Relaxed surfaces of ScHf8TiN12 (Cm)

Miller indices refer to the conventional cell with roughly a = 10.3 Å, b = 3.2 Å, c = 16.0 Å, beta = 90.0°. A slab's termination, or an adsorbate's site, needn't be the most stable one. Unless it was free, the lattice is the bulk crystal's, which may come from another functional.

A (001) slab (8 Hf, 12 N, 1 Sc and 1 Ti atoms), relaxed in r2SCAN with the first 8 atoms held:
22
Lattice="3.0976 0 0 1.5488 5.2059 0 0 0 29.6482" pbc="T T F"
Hf 3.098 4.159 12.51
N 3.098 0.454 12.811
N 3.098 3.14 14.244
Sc 1.549 1.594 14.297
N 3.098 0.429 15.617
Hf 3.098 4.175 16.056
N 1.549 2.852 16.921
Hf 3.098 1.416 17.503
N 1.549 5.022 7.637
Hf 1.549 1.039 8.118
N 3.098 2.449 8.884
Hf 1.549 3.903 9.348
N 1.549 0.137 10.088
Hf 3.098 1.474 11.003
N 1.549 2.964 11.479
N 3.098 5.187 18.209
Ti 1.549 3.853 18.857
N 3.098 2.428 19.577
Hf 1.549 0.951 20.347
N 1.549 4.764 20.832
Hf 3.098 3.28 21.536
N 1.549 2.102 22.064

A (001) slab (8 Hf, 12 N, 1 Sc and 1 Ti atoms), relaxed in RPBE with the first 11 atoms held:
22
Lattice="3.131 0 0 1.5655 5.2581 0 0 0 29.8329" pbc="T T F"
N 1.566 5.043 6.378
Hf 1.566 1.016 6.873
N 3.131 2.449 7.631
Hf 1.566 3.912 8.112
N 1.566 0.113 8.863
Hf 3.131 1.456 9.78
N 1.566 2.97 10.271
Hf 3.131 4.197 11.331
N 3.131 0.45 11.624
N 3.131 3.169 13.085
Sc 1.566 1.619 13.152
N 3.131 0.441 14.478
Hf 3.131 4.226 14.925
N 1.565 2.881 15.782
Hf 3.131 1.427 16.429
N 3.131 5.233 17.114
Ti 1.565 3.889 17.755
N 3.131 2.445 18.495
Hf 1.565 0.948 19.28
N 1.565 4.807 19.777
Hf 3.131 3.3 20.467
N 1.565 2.116 21.015

A (001) slab (8 Hf, 12 N, 1 Sc and 1 Ti atoms), relaxed in RPBE with the first 11 atoms held:
22
Lattice="3.131 0 0 1.5655 5.2581 0 0 0 29.8329" pbc="T T F"
N 1.566 2.132 6.326
Hf 3.131 3.316 6.873
N 1.566 4.821 7.566
Hf 1.566 0.967 8.065
N 3.131 2.459 8.849
Ti 1.566 3.899 9.575
N 3.131 5.252 10.209
Hf 3.131 1.43 10.944
N 1.566 2.872 11.55
Hf 3.131 4.22 12.406
N 3.131 0.43 12.862
Sc 1.565 1.617 14.187
N 3.131 3.163 14.251
N 3.131 0.444 15.72
Hf 3.131 4.185 16.002
N 1.566 2.981 17.054
Hf 3.131 1.478 17.54
N 1.566 0.134 18.471
Hf 1.566 3.936 19.22
N 3.131 2.473 19.697
Hf 1.566 1.039 20.455
N 1.566 5.066 20.952
